Relaxed crystal structures

Hg2TlI (Cmcm), relaxed in r2SCAN+rVV10:
{"group": "Cmcm", "cell": {"a": 4.824, "b": 22.582, "c": 4.832}, "sites": [["Hg", "4c", 0, 0.051, 0.25], ["Hg", "4c", 0, 0.4485, 0.25], ["Tl", "4c", 0, 0.6643, 0.25], ["I", "4c", 0, 0.8117, 0.25]]}

KHg2I (Cmcm), relaxed in r2SCAN+rVV10:
{"group": "Cmcm", "cell": {"a": 4.853, "b": 23.75, "c": 4.848}, "sites": [["Hg", "4c", 0, 0.0485, 0.25], ["Hg", "4c", 0, 0.451, 0.25], ["K", "4c", 0, 0.6736, 0.25], ["I", "4c", 0, 0.8211, 0.25]]}

Hg2TlI (I4/mmm), relaxed in r2SCAN+rVV10:
{"group": "I4/mmm", "cell": {"a": 4.787, "c": 11.696}, "sites": [["Tl", "2a", 0, 0, 0], ["I", "2b", 0, 0, 0.5], ["Hg", "4d", 0, 0.5, 0.25]]}

Cu2IBr (I-42d), relaxed in r2SCAN+rVV10:
{"group": "I-42d", "cell": {"a": 5.779, "c": 11.689}, "sites": [["Br", "4a", 0, 0, 0], ["I", "4b", 0, 0, 0.5], ["Cu", "8d", 0.2337, 0.25, 0.125]]}

ZrIBr2 (Pmmn), relaxed in r2SCAN+rVV10:
{"group": "Pmmn", "origin": 2, "cell": {"a": 12.382, "b": 6.393, "c": 6.857}, "sites": [["Zr", "4e", 0.25, 0.0167, 0.2386], ["Br", "2a", 0.25, 0.25, 0.562], ["Br", "4f", 0.4044, 0.25, 0.0713], ["Br", "2b", 0.25, 0.75, 0.9277], ["I", "4f", 0.5836, 0.25, 0.5862]]}

ZrIBr2 (C2), relaxed in r2SCAN+rVV10:
{"group": "C2", "cell": {"a": 6.849, "b": 11.362, "c": 7.06, "beta": 106.53}, "sites": [["Zr", "2a", 0, 0.143, 0], ["Zr", "2a", 0, 0.8669, 0], ["Br", "4c", 0.245, 0.0052, 0.2638], ["I", "4c", 0.245, 0.3375, 0.2549], ["Br", "4c", 0.2572, 0.1803, 0.7854]]}

HfICl2 (Pmmn), relaxed in r2SCAN+rVV10:
{"group": "Pmmn", "origin": 2, "cell": {"a": 12.559, "b": 6.142, "c": 6.468}, "sites": [["Hf", "4e", 0.25, -0.0077, 0.2271], ["Cl", "2a", 0.25, 0.25, 0.533], ["Cl", "4f", 0.384, 0.25, 0.0615], ["Cl", "2b", 0.25, 0.75, 0.9145], ["I", "4f", 0.5797, 0.25, 0.5964]]}

HfIBr2 (Pmmn), relaxed in r2SCAN+rVV10:
{"group": "Pmmn", "origin": 2, "cell": {"a": 12.386, "b": 6.277, "c": 6.842}, "sites": [["Hf", "4e", 0.25, 0.0146, 0.2383], ["Br", "2a", 0.25, 0.25, 0.5595], ["Br", "4f", 0.4025, 0.25, 0.071], ["Br", "2b", 0.25, 0.75, 0.928], ["I", "4f", 0.5841, 0.25, 0.588]]}

Zn2SbI (I-42d), relaxed in r2SCAN+rVV10:
{"group": "I-42d", "cell": {"a": 6.201, "c": 12.652}, "sites": [["Sb", "4a", 0, 0, 0], ["I", "4b", 0, 0, 0.5], ["Zn", "8d", 0.2036, 0.25, 0.125]]}

Mg2BiI (I-42d), relaxed in r2SCAN+rVV10:
{"group": "I-42d", "cell": {"a": 6.548, "c": 13.682}, "sites": [["Bi", "4a", 0, 0, 0], ["I", "4b", 0, 0, 0.5], ["Mg", "8d", 0.2166, 0.25, 0.125]]}

Mg2BiI (P3m1), relaxed in r2SCAN+rVV10:
{"group": "P3m1", "cell": {"a": 4.46, "c": 7.377}, "sites": [["Bi", "1a", 0, 0, 0], ["Mg", "1b", "1/3", "2/3", 0.1628], ["I", "1b", "1/3", "2/3", 0.544], ["Mg", "1c", "2/3", "1/3", 0.8042]]}
